Relaxed point defects in ZnHf4N3 (P63/mmc)

Each is one defect in a periodic cell, named by the atoms that it adds and removes. Nearby atoms may have rearranged, and its site needn't be the most stable one. Unless it was free, the lattice is the bulk crystal's, which may come from another functional.

One interstitial H atom (HHf32N24Zn8), relaxed in r2SCAN with the lattice free:
65
Lattice="3.2075 5.5556 0 3.2075 -5.5556 0 0 0 -24.2883" pbc="T T T"
N 0.013 0.004 -24.283
Hf 3.221 -3.701 -22.938
Hf 1.616 -0.922 -22.938
Hf 4.825 -0.922 -22.938
Hf 3.221 1.856 -22.935
N 3.221 -1.848 -21.694
N 1.588 0.913 -21.695
N 4.853 0.913 -21.695
N 3.221 3.741 -21.695
Hf 1.608 -2.779 -20.444
Hf 3.221 0.014 -20.444
Hf 1.625 2.777 -20.444
Hf 0.013 0.004 -20.309
Zn 3.221 -3.485 -18.212
Zn 1.803 -1.03 -18.212
Zn 4.638 -1.03 -18.212
H 0.013 0.004 -18.212
Zn 3.221 1.856 -18.212
Hf 0.013 0.004 -16.115
Hf 1.608 -2.779 -15.98
Hf 3.221 0.014 -15.98
Hf 1.625 2.777 -15.98
N 3.221 -1.848 -14.73
N 1.588 0.913 -14.729
N 4.853 0.913 -14.729
N 3.221 3.741 -14.729
Hf 3.221 -3.701 -13.487
Hf 1.616 -0.922 -13.487
Hf 4.825 -0.922 -13.487
Hf 3.221 1.856 -13.489
N 1.615 -2.775 -12.136
N 0.013 0.004 -12.141
N 3.221 0.006 -12.136
N 1.618 2.781 -12.136
Hf 3.221 -1.848 -10.777
Hf 1.618 0.93 -10.782
Hf 4.823 0.93 -10.782
Hf 3.221 3.707 -10.782
N 3.221 -3.7 -9.537
N 1.616 -0.922 -9.537
N 4.825 -0.922 -9.537
N 3.221 1.856 -9.533
Hf 1.617 -2.774 -8.269
Hf 0.013 0.004 -8.268
Hf 3.221 0.004 -8.269
Hf 1.617 2.782 -8.269
Zn 3.221 -1.848 -6.068
Zn 1.618 0.93 -6.068
Zn 4.823 0.93 -6.068
Zn 3.221 3.706 -6.068
Hf 1.617 -2.774 -3.867
Hf 0.013 0.004 -3.868
Hf 3.221 0.004 -3.867
Hf 1.617 2.782 -3.867
N 3.221 -3.7 -2.599
N 1.616 -0.922 -2.599
N 4.825 -0.922 -2.599
N 3.221 1.856 -2.603
Hf 3.221 -1.848 -1.359
Hf 1.618 0.93 -1.354
Hf 4.823 0.93 -1.354
Hf 3.221 3.707 -1.354
N 1.615 -2.775 0
N 3.221 0.006 0
N 1.618 2.781 0
